Relaxed crystal structures

PuFeAl4 (Pmma), relaxed in r2SCAN:
{"group": "Pmma", "cell": {"a": 7.536, "b": 4.091, "c": 6.644}, "sites": [["Pu", "2e", 0.25, 0, 0.3776], ["Fe", "2e", 0.25, 0, 0.7897], ["Al", "2a", 0, 0, 0], ["Al", "2f", 0.25, 0.5, 0.0414], ["Al", "4j", 0.0675, 0.5, 0.692]]}

Y6FeBi2 (P-62m), relaxed in r2SCAN:
{"group": "P-62m", "cell": {"a": 8.351, "c": 4.245}, "sites": [["Y", "3f", 0.4008, 0, 0], ["Y", "3g", 0.7651, 0, 0.5], ["Fe", "1a", 0, 0, 0], ["Bi", "2d", "1/3", "2/3", 0.5]]}

Gd6FeSb2 (P-62m), relaxed in r2SCAN:
{"group": "P-62m", "cell": {"a": 8.298, "c": 4.246}, "sites": [["Gd", "3f", 0.4148, 0, 0], ["Gd", "3g", 0.7621, 0, 0.5], ["Fe", "1a", 0, 0, 0], ["Sb", "2d", "1/3", "2/3", 0.5]]}

FeBe2 (P63/mmc), relaxed in r2SCAN:
{"group": "P6_3/mmc", "cell": {"a": 4.191, "c": 6.798}, "sites": [["Fe", "4f", "1/3", "2/3", 0.0616], ["Be", "2a", 0, 0, 0], ["Be", "6h", 0.8296, 0.6592, 0.25]]}

MnBe2 (P63/mmc), relaxed in r2SCAN:
{"group": "P6_3/mmc", "cell": {"a": 4.31, "c": 6.971}, "sites": [["Mn", "4f", "1/3", "2/3", 0.063], ["Be", "2a", 0, 0, 0], ["Be", "6h", 0.8316, 0.6632, 0.25]]}

Th2FeAl4Ge2 (I4/mmm), relaxed in r2SCAN:
{"group": "I4/mmm", "cell": {"a": 4.241, "c": 19.936}, "sites": [["Th", "4e", 0, 0, 0.1806], ["Fe", "2a", 0, 0, 0], ["Al", "8g", 0, 0.5, 0.063], ["Ge", "4e", 0, 0, 0.3375]]}
